Relaxed structures from a DFT study of one H2 molecule in phosphosilicate glass with one P to eight Si (modelled as Si32P4O74)

They can include metastable forms, forms that only their symmetry keeps from distorting, and reference structures, such as a clean host or a free molecule. Many lattices were held, and may come from another functional. Learned potentials proposed many of the starting structures, and made any amorphous part.

A cell of the film (74 O, 4 P and 32 Si atoms), relaxed in r2SCAN+rVV10:
110
Lattice="11.5251 -0.2075 0.1174 -0.204 11.3472 0.2688 0.1155 0.2684 11.8634" pbc="T T T"
Si 1.633 0.365 0.259
O 1.053 5.938 0.313
O 9.014 0.084 0.356
Si 7.173 7.128 0.419
P 7.63 0.757 0.721
O 9.689 3.179 0.823
O 7.838 5.896 1.216
O 2.025 1.581 1.261
Si 3.092 2.806 1.271
O 1.615 10.28 1.256
O 7.292 8.451 1.369
O 6.497 10.944 1.442
Si 1.885 5.71 1.669
O 3.102 6.787 1.711
O 2.415 4.194 1.758
O 4.779 8.954 1.932
O 7.977 1.531 2.059
Si 6.302 9.477 2.14
Si 9.108 2.713 2.239
O 4.259 2.491 2.361
O 0.04 8.491 2.57
Si 8.36 5.607 2.711
Si 3.728 7.943 2.654
Si 1.226 9.591 2.656
O 8.456 3.999 2.947
O 0.849 5.963 2.868
O 9.783 6.322 2.862
O 10.292 2.109 3.149
Si 11.227 6.831 3.336
O 2.531 8.848 3.257
O 6.609 9.702 3.708
O 0.814 10.794 3.652
O 7.287 6.101 3.83
Si 4.645 2.825 3.893
O 4.471 7.21 3.879
O 5.401 4.243 4.008
O 5.659 1.724 4.484
O 0.876 2.876 4.492
Si 10.881 2.072 4.647
O 3.292 2.747 4.818
Si 6.456 5.14 4.854
O 11.212 6.904 4.936
O 11.001 0.534 5.159
Si 0.44 10.955 5.201
Si 6.585 9.664 5.328
P 2.008 3.346 5.482
Si 4.681 7.301 5.471
O 9.973 3.004 5.601
O 7.541 4.292 5.687
O 2.051 4.777 5.707
O 8.064 9.201 5.784
O 0.021 9.528 5.807
Si 6.266 1.273 5.916
O 5.572 6.021 5.893
O 5.485 8.625 5.858
O 6.166 11.024 6.081
O 1.717 11.437 6.083
O 7.779 1.779 6.192
O 3.218 7.46 6.151
Si 8.543 3.198 6.332
Si 11.304 7.761 6.267
O 1.767 2.478 6.787
O 9.877 7.702 7.016
O 5.318 1.895 7.083
O 0.961 7.349 7.071
Si 1.776 0.89 7.215
Si 8.798 8.902 7.186
P 2.454 7.224 7.482
O 9.501 10.283 7.667
O 0.394 0.438 7.947
O 8.835 3.658 7.852
O 2.969 0.553 8.215
O 2.859 6.048 8.227
O 7.757 8.451 8.314
O 2.705 8.56 8.303
Si 5.236 2.45 8.617
O 7.596 5.84 8.697
Si 10.598 10.513 8.813
O 3.883 3.299 8.945
O 6.487 3.399 8.906
Si 7.836 4.268 8.985
O 11.203 9.002 9.107
Si 7.281 7.299 9.311
O 5.675 7.459 9.456
Si 3.72 0.327 9.638
O 5.103 1.149 9.586
O 0.592 7.069 9.829
Si 2.926 8.856 9.897
O 3.902 10.112 10.049
O 9.916 10.998 10.173
Si 3.527 4.133 10.287
O 1.997 4.651 10.264
P 0.133 8.498 10.322
O 10.174 2.159 10.48
O 8.483 4.181 10.451
O 4.617 5.289 10.509
O 1.49 9.256 10.573
O 10.99 4.672 10.718
Si 0.841 5.675 10.699
Si 4.853 6.845 10.708
O 2.694 0.715 10.817
O 7.927 7.519 10.795
O 3.44 7.612 10.754
Si 10.3 0.684 11.112
Si 9.843 3.62 11.081
O 7.199 1.868 11.536
O 3.738 3.215 11.621
O 10.727 8.331 11.55
O 0.195 0.755 11.719
O 5.707 7.082 12.061

A cell of the film with one added H2 (2 H, 74 O, 4 P and 32 Si atoms), relaxed in r2SCAN+rVV10:
112
Lattice="11.5615 0.1275 0.0346 0.1273 11.7925 -0.2104 0.0342 -0.2102 11.7808" pbc="T T T"
O 4.921 10.458 0.207
O 9.398 8.395 0.293
O 9.956 3.672 0.35
H 7.691 0.821 0.872
O 1.74 10.764 0.886
H 7.148 1.264 1.131
O 3.691 3.738 1.307
O 11.058 6.654 1.302
O 1.554 5.256 1.54
O 5.73 8.222 1.605
Si 5.024 9.687 1.595
Si 9.783 7.646 1.666
Si 9.832 3.519 1.948
Si 3.064 4.988 2.149
O 3.915 6.357 2.06
O 8.627 6.685 2.21
O 3.557 9.416 2.214
P 0.272 5.681 2.344
Si 2.187 10.26 2.345
O 8.371 4.066 2.362
O 10.039 2.02 2.471
O 11.018 4.468 2.538
O 5.87 10.768 2.482
Si 5.288 7.005 2.613
O 6.316 5.758 2.665
O 10.145 8.65 2.839
O 10.557 11.243 2.784
Si 7.874 5.488 2.973
O 0.998 9.387 2.962
O 2.55 11.509 3.293
Si 11.028 9.828 3.438
Si 10.374 0.93 3.624
O 0.492 6.349 3.616
O 2.894 4.661 3.703
O 8.024 10.137 3.701
P 6.73 10.801 3.774
O 5.211 7.671 4.097
O 0.276 1.107 4.188
O 2.691 2.191 4.202
O 6.663 0.548 4.296
Si 1.853 0.849 4.476
O 8.16 5.407 4.56
O 9.246 1.02 4.79
Si 2.384 3.644 4.832
O 5.775 10.195 4.86
O 10.991 9.972 5.052
Si 7.739 1.345 5.244
O 7.479 2.933 5.207
O 0.829 3.719 5.253
Si 5.576 8.634 5.34
Si 8.333 4.247 5.688
O 9.882 3.829 5.806
O 1.824 9.093 5.771
O 2.06 0.482 6.037
O 2.895 6.588 6.147
O 6.906 8.129 6.092
O 3.235 3.939 6.171
Si 0.377 9.619 6.308
Si 11.318 3.459 6.443
O 4.361 8.725 6.381
Si 2.864 8.155 6.572
O 7.348 0.76 6.741
O 11.517 1.921 6.92
Si 3.551 5.321 6.928
O 5.159 5.44 6.983
O 7.716 4.836 7.054
O 0.455 10.981 7.203
Si 1.027 0.652 7.285
O 11.387 8.584 7.292
O 9.071 7.543 7.464
Si 7.54 8.009 7.571
O 11.613 4.355 7.745
O 8.861 2.348 7.942
Si 6.469 5.378 7.917
P 7.845 1.318 8.121
O 2.446 8.26 8.118
Si 10.396 7.878 8.317
O 7.482 9.411 8.342
O 2.954 5.291 8.412
O 6.753 6.885 8.432
O 1.866 1.084 8.607
O 8.216 0.042 8.919
O 6.57 1.861 8.884
O 11 6.544 8.955
O 6.233 4.452 9.217
Si 11.303 4.99 9.173
Si 7.568 10.583 9.425
O 10.113 8.848 9.565
Si 2.664 8.452 9.687
O 6.063 10.995 9.769
O 10.004 4.286 9.87
Si 2.498 5.46 9.94
O 4.156 9.062 9.866
Si 6.54 3.083 9.993
O 1.034 4.773 10.107
O 3.615 11.622 10.094
Si 2.262 0.87 10.163
O 10.083 1.733 10.324
O 1.549 9.438 10.295
O 2.504 7.01 10.392
Si 4.689 10.485 10.421
P 9.558 3.032 10.696
O 7.983 3.165 10.749
O 8.36 10.219 10.784
O 0.975 0.234 10.9
O 2.768 2.224 10.899
O 3.582 4.718 10.854
Si 9.733 9.385 11.029
O 5.37 2.798 11.068
Si 0.923 10.547 11.301
Si 3.861 3.265 11.484
O 10.934 10.306 11.592

A cell of the film with one added H2 (2 H, 74 O, 4 P and 32 Si atoms), relaxed in r2SCAN+rVV10:
112
Lattice="11.5615 0.1275 0.0346 0.1273 11.7925 -0.2104 0.0342 -0.2102 11.7808" pbc="T T T"
O 4.934 10.505 0.222
O 9.375 8.396 0.278
O 10.012 3.539 0.364
O 1.749 10.695 0.862
H 0.971 1.92 1.194
O 3.66 3.766 1.291
O 10.989 6.614 1.29
O 1.515 5.268 1.528
O 5.71 8.219 1.577
Si 5.05 9.706 1.595
Si 9.756 7.658 1.658
H 1.331 2.194 1.786
Si 9.813 3.5 1.959
O 3.878 6.378 2.048
Si 3.027 5.008 2.137
O 8.574 6.753 2.241
O 8.359 4.117 2.278
P 0.229 5.672 2.337
O 3.598 9.478 2.263
Si 2.196 10.275 2.348
O 5.974 10.743 2.453
O 9.93 2.021 2.559
O 11.002 4.446 2.553
O 6.283 5.75 2.629
Si 5.266 7.007 2.588
O 10.178 8.671 2.799
O 10.598 11.257 2.833
Si 7.846 5.505 2.945
O 1.031 9.389 2.992
O 2.499 11.569 3.253
Si 11.054 9.822 3.454
O 0.444 6.359 3.6
Si 10.354 0.935 3.687
O 2.85 4.685 3.691
O 8.093 10.138 3.743
P 6.789 10.785 3.772
O 5.218 7.661 4.079
O 0.251 1.175 4.224
O 2.676 2.221 4.209
O 6.688 0.533 4.289
Si 1.828 0.884 4.476
O 8.133 5.383 4.529
Si 2.383 3.674 4.844
O 5.81 10.174 4.831
O 9.248 0.975 4.878
O 11.001 9.918 5.072
O 7.475 2.917 5.194
Si 7.73 1.331 5.269
O 0.845 3.758 5.32
Si 5.602 8.619 5.321
Si 8.321 4.239 5.669
O 9.873 3.82 5.777
O 1.858 9.104 5.788
O 2.044 0.49 6.029
O 3.295 3.962 6.142
O 2.94 6.598 6.144
O 6.927 8.094 6.068
Si 0.4 9.603 6.324
O 4.399 8.736 6.371
Si 11.294 3.464 6.46
Si 2.906 8.164 6.576
O 7.282 0.766 6.757
O 11.506 1.928 6.937
O 7.702 4.841 7.029
Si 3.55 5.326 6.952
O 5.144 5.447 7.128
O 0.451 10.979 7.198
Si 1.016 0.653 7.284
O 11.456 8.564 7.333
O 9.122 7.557 7.421
Si 7.587 8.012 7.539
O 11.512 4.357 7.775
O 8.804 2.367 7.928
Si 6.513 5.388 7.968
P 7.794 1.334 8.127
O 2.513 8.256 8.125
Si 10.417 7.879 8.325
O 7.529 9.431 8.28
O 2.829 5.266 8.38
O 6.829 6.901 8.444
O 1.861 1.077 8.605
O 8.183 0.071 8.935
O 6.527 1.878 8.9
O 10.977 6.547 9.009
Si 11.245 4.984 9.212
O 6.36 4.481 9.294
Si 7.561 10.574 9.399
O 10.101 8.864 9.553
Si 2.646 8.418 9.704
O 6.038 10.928 9.727
O 9.942 4.306 9.934
Si 2.437 5.424 9.927
Si 6.566 3.076 10.037
O 4.135 9.001 9.969
O 0.985 4.725 10.133
O 3.603 11.573 10.06
Si 2.267 0.844 10.154
O 10.164 1.743 10.221
O 1.51 9.412 10.264
O 2.437 6.972 10.386
Si 4.678 10.452 10.43
P 9.584 2.982 10.698
O 8.006 3.036 10.808
O 3.564 4.691 10.797
O 8.341 10.218 10.767
O 0.984 0.211 10.904
O 2.796 2.188 10.891
Si 9.716 9.39 11.02
O 5.379 2.819 11.099
Si 0.915 10.518 11.29
Si 3.854 3.263 11.477
O 10.919 10.306 11.591

A cell of the film with one added H2 (2 H, 74 O, 4 P and 32 Si atoms), relaxed in r2SCAN+rVV10:
112
Lattice="11.5615 0.1275 0.0346 0.1273 11.7925 -0.2104 0.0342 -0.2102 11.7808" pbc="T T T"
O 4.945 10.449 0.214
O 9.998 3.514 0.341
O 9.36 8.395 0.271
O 1.771 10.681 0.872
O 3.649 3.789 1.287
O 10.964 6.601 1.278
H 4.606 0.999 1.486
O 1.512 5.3 1.518
Si 9.741 7.653 1.65
O 5.72 8.191 1.588
Si 5.067 9.678 1.6
H 4.152 1.392 1.928
Si 9.817 3.483 1.938
Si 3.014 5.022 2.139
O 3.874 6.384 2.068
O 8.556 6.752 2.236
O 8.371 4.111 2.272
P 0.214 5.665 2.323
O 3.619 9.478 2.287
Si 2.207 10.26 2.361
O 6.024 10.706 2.434
O 9.947 2.005 2.535
O 11.024 4.414 2.514
O 6.279 5.722 2.637
Si 5.272 6.988 2.604
O 10.173 8.669 2.784
O 10.608 11.25 2.824
Si 7.847 5.494 2.942
O 1.034 9.367 2.984
O 2.486 11.549 3.281
Si 11.057 9.812 3.444
O 0.399 6.341 3.596
Si 10.356 0.927 3.677
O 2.824 4.682 3.686
O 8.111 10.137 3.788
P 6.802 10.772 3.774
O 5.23 7.643 4.093
O 0.248 1.173 4.223
O 2.675 2.213 4.205
O 6.685 0.525 4.271
Si 1.823 0.881 4.488
O 8.142 5.377 4.523
Si 2.373 3.666 4.84
O 5.799 10.168 4.814
O 9.243 0.978 4.86
O 10.998 9.917 5.06
O 7.469 2.914 5.185
Si 7.724 1.328 5.253
O 0.837 3.741 5.319
Si 5.597 8.619 5.325
Si 8.318 4.233 5.666
O 9.869 3.812 5.78
O 1.849 9.108 5.779
O 2.039 0.505 6.046
O 3.286 3.963 6.135
O 2.93 6.602 6.131
O 6.918 8.108 6.085
Si 0.391 9.604 6.316
O 4.386 8.741 6.367
Si 11.289 3.461 6.465
Si 2.893 8.166 6.567
O 7.274 0.758 6.74
Si 3.545 5.331 6.938
O 11.498 1.929 6.957
O 7.697 4.844 7.02
O 5.141 5.454 7.098
O 0.44 10.977 7.194
Si 1.008 0.653 7.301
O 11.441 8.565 7.322
O 9.107 7.566 7.437
Si 7.571 8.015 7.558
O 11.512 4.37 7.77
O 8.78 2.371 7.909
Si 6.501 5.385 7.953
P 7.779 1.329 8.111
O 2.489 8.255 8.114
Si 10.41 7.889 8.328
O 7.504 9.425 8.314
O 2.839 5.278 8.373
O 6.814 6.892 8.447
O 1.85 1.057 8.629
O 8.179 0.07 8.918
O 6.509 1.866 8.885
O 10.97 6.557 9.011
Si 11.244 4.995 9.208
O 6.335 4.468 9.27
Si 7.558 10.586 9.411
O 10.106 8.881 9.554
Si 2.645 8.433 9.689
O 6.041 10.961 9.748
O 9.941 4.312 9.927
Si 2.443 5.439 9.92
O 4.135 9.028 9.918
Si 6.549 3.068 10.019
O 0.988 4.745 10.125
O 3.604 11.597 10.111
Si 2.255 0.851 10.184
O 10.158 1.746 10.178
O 1.517 9.428 10.262
O 2.451 6.988 10.379
Si 4.68 10.46 10.433
P 9.576 2.978 10.67
O 7.996 3.033 10.777
O 3.566 4.701 10.791
O 8.353 10.241 10.774
O 0.977 0.22 10.943
O 2.769 2.209 10.906
Si 9.719 9.397 11.025
O 5.367 2.818 11.088
Si 0.923 10.518 11.308
Si 3.846 3.273 11.476
O 10.93 10.291 11.612

A cell of the film with one added H2 (2 H, 74 O, 4 P and 32 Si atoms), relaxed in r2SCAN+rVV10:
112
Lattice="11.5615 0.1275 0.0346 0.1273 11.7925 -0.2104 0.0342 -0.2102 11.7808" pbc="T T T"
O 4.91 10.46 0.215
O 9.957 3.643 0.345
O 9.39 8.404 0.315
O 1.741 10.739 0.888
O 3.687 3.747 1.307
O 11.037 6.642 1.309
O 1.543 5.256 1.54
O 5.724 8.22 1.612
Si 5.028 9.688 1.602
Si 9.775 7.647 1.683
Si 9.822 3.508 1.943
Si 3.055 4.992 2.15
O 3.901 6.364 2.062
O 8.608 6.698 2.226
O 3.568 9.431 2.244
O 8.365 4.073 2.343
P 0.259 5.67 2.346
Si 2.187 10.258 2.356
O 10.005 2.01 2.481
O 11.015 4.449 2.533
O 5.91 10.758 2.467
Si 5.281 7 2.613
O 6.302 5.748 2.657
O 10.563 11.24 2.795
O 10.151 8.644 2.856
Si 7.861 5.485 2.969
O 1.002 9.383 2.979
O 2.532 11.519 3.294
Si 11.031 9.826 3.453
Si 10.363 0.926 3.635
O 0.473 6.333 3.621
O 2.884 4.665 3.704
O 8.041 10.131 3.729
P 6.743 10.789 3.777
O 5.213 7.654 4.103
O 0.263 1.121 4.193
O 2.682 2.195 4.205
O 6.664 0.537 4.295
Si 1.839 0.856 4.481
O 8.144 5.394 4.555
O 9.241 1.007 4.808
Si 2.374 3.648 4.833
O 5.77 10.181 4.845
O 10.987 9.975 5.066
O 7.469 2.92 5.206
Si 7.731 1.334 5.251
O 0.819 3.723 5.253
Si 5.575 8.625 5.341
Si 8.323 4.236 5.682
O 9.872 3.819 5.796
O 1.816 9.098 5.786
O 2.046 0.486 6.042
O 2.887 6.59 6.146
O 6.904 8.127 6.1
O 3.224 3.94 6.172
Si 0.369 9.624 6.325
Si 11.308 3.462 6.441
O 4.357 8.724 6.379
Si 2.86 8.156 6.576
O 7.327 0.747 6.743
O 11.51 1.93 6.93
Si 3.545 5.324 6.924
O 7.71 4.828 7.048
O 5.153 5.439 6.971
O 0.447 10.987 7.215
Si 1.018 0.659 7.294
O 11.377 8.593 7.314
O 9.068 7.531 7.479
Si 7.536 7.999 7.58
O 11.59 4.371 7.736
O 8.842 2.337 7.934
Si 6.46 5.366 7.907
P 7.829 1.305 8.122
O 2.449 8.256 8.123
Si 10.389 7.878 8.335
O 2.953 5.296 8.411
O 6.745 6.869 8.432
O 7.475 9.394 8.36
O 1.857 1.088 8.617
O 8.206 0.029 8.917
O 6.558 1.843 8.892
O 11.004 6.549 8.974
O 6.22 4.431 9.199
Si 11.295 4.99 9.174
Si 7.56 10.575 9.435
O 10.094 8.843 9.583
Si 2.653 8.444 9.694
O 6.053 10.983 9.772
O 9.996 4.287 9.873
Si 2.491 5.453 9.938
O 4.145 9.05 9.886
Si 6.534 3.074 9.992
O 1.032 4.755 10.099
O 3.607 11.613 10.092
Si 2.258 0.867 10.171
O 10.082 1.729 10.297
O 1.534 9.435 10.292
O 2.485 7.002 10.397
Si 4.679 10.477 10.428
P 9.555 3.021 10.686
O 7.979 3.151 10.746
O 3.58 4.714 10.848
O 8.349 10.225 10.799
O 0.975 0.232 10.915
O 2.769 2.219 10.907
Si 9.722 9.39 11.045
O 5.369 2.797 11.074
H 6.776 6.221 11.102
Si 0.919 10.54 11.307
Si 3.859 3.265 11.487
O 10.928 10.308 11.6
H 7.254 6.16 11.669

A cell of the film with one added H2 (2 H, 74 O, 4 P and 32 Si atoms), relaxed in r2SCAN+rVV10:
112
Lattice="11.5615 0.1275 0.0346 0.1273 11.7925 -0.2104 0.0342 -0.2102 11.7808" pbc="T T T"
O 4.922 10.495 0.215
O 9.348 8.382 0.27
O 9.999 3.475 0.355
O 1.729 10.679 0.856
H 0.928 1.946 1.16
O 3.632 3.755 1.28
O 10.95 6.587 1.278
O 1.489 5.262 1.515
O 5.686 8.2 1.566
Si 5.036 9.691 1.586
Si 9.73 7.644 1.651
H 1.28 2.152 1.784
Si 9.79 3.475 1.949
O 3.853 6.364 2.041
Si 2.998 4.997 2.127
O 8.342 4.116 2.248
O 8.542 6.754 2.245
P 0.198 5.651 2.324
O 3.584 9.473 2.258
Si 2.18 10.266 2.342
O 5.971 10.719 2.442
O 10.985 4.416 2.536
O 9.892 2.004 2.57
O 6.258 5.73 2.617
Si 5.244 6.989 2.579
O 10.171 8.659 2.781
O 10.583 11.244 2.833
Si 7.822 5.493 2.932
O 1.02 9.378 2.992
O 2.477 11.564 3.243
Si 11.041 9.807 3.449
O 0.403 6.337 3.589
Si 10.331 0.919 3.691
O 2.815 4.675 3.68
O 8.083 10.115 3.743
P 6.779 10.761 3.765
O 5.2 7.642 4.071
O 0.228 1.168 4.22
O 2.651 2.213 4.204
O 6.675 0.509 4.278
Si 1.805 0.875 4.47
O 8.11 5.358 4.515
Si 2.361 3.666 4.839
O 5.796 10.152 4.821
O 9.23 0.951 4.887
O 10.984 9.894 5.066
O 7.453 2.895 5.183
Si 7.708 1.31 5.265
O 0.828 3.751 5.332
Si 5.587 8.598 5.313
Si 8.296 4.218 5.659
O 9.85 3.801 5.768
O 1.844 9.092 5.787
O 2.021 0.477 6.022
O 3.29 3.952 6.125
O 2.925 6.586 6.139
O 6.911 8.069 6.061
Si 0.383 9.586 6.319
O 4.385 8.72 6.366
Si 11.268 3.449 6.46
Si 2.891 8.15 6.573
O 7.248 0.744 6.75
O 11.483 1.913 6.934
Si 3.526 5.311 6.949
O 7.671 4.826 7.014
O 5.116 5.434 7.154
O 0.429 10.963 7.192
Si 0.994 0.638 7.279
O 11.441 8.547 7.33
O 9.109 7.535 7.413
Si 7.575 7.993 7.531
O 11.465 4.339 7.781
O 8.762 2.357 7.912
Si 6.497 5.372 7.971
P 7.758 1.318 8.117
O 2.5 8.24 8.123
Si 10.401 7.863 8.322
O 7.521 9.416 8.265
O 2.781 5.241 8.365
O 6.819 6.886 8.442
O 1.843 1.059 8.598
O 8.156 0.061 8.93
O 6.491 1.86 8.892
O 10.961 6.535 9.014
Si 11.213 4.969 9.217
O 6.364 4.464 9.3
Si 7.54 10.556 9.387
O 10.079 8.851 9.545
Si 2.624 8.394 9.704
O 6.013 10.898 9.709
Si 2.407 5.397 9.917
Si 6.55 3.053 10.035
O 9.907 4.307 9.95
O 4.112 8.973 9.979
O 3.579 11.545 10.049
Si 2.247 0.821 10.146
O 0.956 4.7 10.134
O 10.175 1.745 10.165
O 1.485 9.385 10.264
O 2.412 6.944 10.378
Si 4.657 10.428 10.424
P 9.572 2.957 10.681
O 7.993 2.983 10.797
O 3.543 4.664 10.774
O 8.318 10.204 10.757
O 0.962 0.188 10.894
O 2.781 2.16 10.889
Si 9.693 9.375 11.013
O 5.363 2.804 11.098
Si 0.893 10.497 11.284
Si 3.834 3.243 11.469
O 10.897 10.288 11.586

A cell of the film with one added H2 (2 H, 74 O, 4 P and 32 Si atoms), relaxed in r2SCAN+rVV10:
112
Lattice="11.5615 0.1275 0.0346 0.1273 11.7925 -0.2104 0.0342 -0.2102 11.7808" pbc="T T T"
O 5.013 10.468 0.212
O 9.466 8.393 0.308
O 10.013 3.713 0.368
H 7.871 0.957 0.723
O 1.799 10.769 0.885
H 7.263 1.241 1.05
O 3.755 3.725 1.32
O 11.133 6.656 1.315
O 1.624 5.248 1.554
O 5.8 8.22 1.608
Si 5.103 9.689 1.598
Si 9.857 7.646 1.68
Si 9.901 3.529 1.965
O 3.988 6.35 2.059
Si 3.137 4.982 2.157
O 8.703 6.686 2.232
O 3.63 9.426 2.205
Si 2.26 10.27 2.342
O 8.441 4.067 2.392
P 0.346 5.685 2.358
O 10.115 2.026 2.474
O 5.959 10.759 2.49
O 11.087 4.476 2.56
Si 5.357 7.004 2.616
O 6.388 5.762 2.677
O 10.225 8.653 2.848
O 10.626 11.246 2.789
Si 7.945 5.493 2.993
O 1.076 9.403 2.976
O 2.633 11.525 3.28
Si 11.101 9.835 3.448
Si 10.448 0.934 3.628
O 0.574 6.356 3.627
O 2.975 4.663 3.715
O 8.105 10.128 3.727
P 6.81 10.792 3.789
O 5.271 7.673 4.098
O 0.353 1.104 4.189
O 2.769 2.193 4.216
O 6.741 0.54 4.308
Si 1.93 0.849 4.477
O 8.223 5.414 4.583
O 9.323 1.023 4.797
Si 2.451 3.647 4.839
O 5.846 10.189 4.869
O 11.055 9.974 5.062
O 7.552 2.93 5.207
O 0.89 3.72 5.235
Si 7.814 1.344 5.253
Si 5.64 8.628 5.346
Si 8.402 4.243 5.698
O 9.952 3.83 5.818
O 1.885 9.092 5.783
O 2.132 0.466 6.036
O 6.966 8.114 6.098
O 3.28 3.94 6.191
O 2.947 6.588 6.157
Si 0.437 9.617 6.32
Si 11.395 3.46 6.439
O 4.423 8.721 6.386
Si 2.926 8.155 6.582
O 7.42 0.77 6.753
O 0.04 1.797 6.883
Si 3.62 5.327 6.929
O 5.23 5.444 6.94
O 7.781 4.808 7.072
O 0.521 10.981 7.212
Si 1.102 0.647 7.284
O 11.445 8.582 7.305
O 9.132 7.531 7.472
Si 7.598 7.99 7.578
O 0.148 4.234 7.699
Si 6.517 5.361 7.904
O 8.975 2.315 7.955
P 7.943 1.302 8.136
O 2.514 8.263 8.129
Si 10.456 7.866 8.326
O 3.067 5.307 8.431
O 6.812 6.86 8.434
O 7.528 9.385 8.358
O 1.94 1.079 8.608
O 8.296 0.004 8.904
O 6.684 1.85 8.92
O 11.052 6.526 8.963
O 6.234 4.428 9.189
Si 11.387 4.976 9.169
Si 7.629 10.568 9.427
O 10.173 8.832 9.577
Si 2.729 8.458 9.697
O 6.127 11.002 9.761
O 10.112 4.229 9.858
O 4.219 9.071 9.882
Si 6.597 3.093 9.999
Si 2.582 5.467 9.951
O 1.121 4.774 10.099
O 3.681 11.629 10.116
Si 2.327 0.873 10.168
O 1.607 9.442 10.297
O 10.025 1.689 10.423
O 2.574 7.016 10.406
Si 4.76 10.493 10.43
P 9.593 3.039 10.73
O 8.028 3.269 10.76
O 8.414 10.202 10.79
O 1.032 0.239 10.896
O 2.824 2.232 10.902
O 3.652 4.724 10.88
Si 9.792 9.38 11.038
O 5.429 2.789 11.073
Si 0.98 10.552 11.301
Si 3.923 3.263 11.495
O 10.991 10.309 11.591
